Relaxed crystal structures

BaCN2 (C2/m), relaxed in r2SCAN+rVV10:
{"group": "C2/m", "cell": {"a": 7.418, "b": 4.287, "c": 5.393, "beta": 111.45}, "sites": [["Ba", "2a", 0, 0, 0], ["C", "2d", 0.5, 0, 0.5], ["N", "4i", 0.3995, 0, 0.2606]]}

SnCN2 (R-3m), relaxed in r2SCAN+rVV10:
{"group": "R-3m", "cell": {"a": 3.828, "c": 15.091}, "sites": [["Sn", "3a", 0, 0, 0], ["C", "3b", 0, 0, 0.5], ["N", "6c", 0, 0, 0.4184]]}

SnCN2 (Cm), relaxed in r2SCAN+rVV10:
{"group": "Cm", "cell": {"a": 8.449, "b": 3.451, "c": 6.295, "beta": 127.06}, "sites": [["Sn", "2a", 0.035, 0, 0.07], ["C", "2a", 0.622, 0, 0.5387], ["N", "2a", 0.5191, 0, 0.2903], ["N", "2a", 0.715, 0, 0.7772]]}

BaCN2 (R-3m), relaxed in r2SCAN+rVV10:
{"group": "R-3m", "cell": {"a": 5.295, "c": 7.93}, "sites": [["Ba", "3a", 0, 0, 0], ["C", "3b", 0, 0, 0.5], ["N", "6c", 0, 0, 0.3447]]}

Ti2CBi (R-3m), relaxed in r2SCAN+rVV10:
{"group": "R-3m", "cell": {"a": 3.279, "c": 20.545}, "sites": [["Bi", "3a", 0, 0, 0], ["C", "3b", 0, 0, 0.5], ["Ti", "6c", 0, 0, 0.2165]]}

RaCN2 (R-3m), relaxed in r2SCAN+rVV10:
{"group": "R-3m", "cell": {"a": 4.425, "c": 15.426}, "sites": [["Ra", "3a", 0, 0, 0], ["C", "3b", 0, 0, 0.5], ["N", "6c", 0, 0, 0.4201]]}

RaCN2 (I4/mcm), relaxed in r2SCAN+rVV10:
{"group": "I4/mcm", "cell": {"a": 6.125, "c": 7.393}, "sites": [["Ra", "4a", 0, 0, 0.25], ["C", "4d", 0, 0.5, 0], ["N", "8h", 0.1424, 0.6424, 0]]}

BaCN2 (R-3m), relaxed in r2SCAN:
{"group": "R-3m", "cell": {"a": 4.303, "c": 15.315}, "sites": [["Ba", "3a", 0, 0, 0], ["C", "3b", 0, 0, 0.5], ["N", "6c", 0, 0, 0.4195]]}
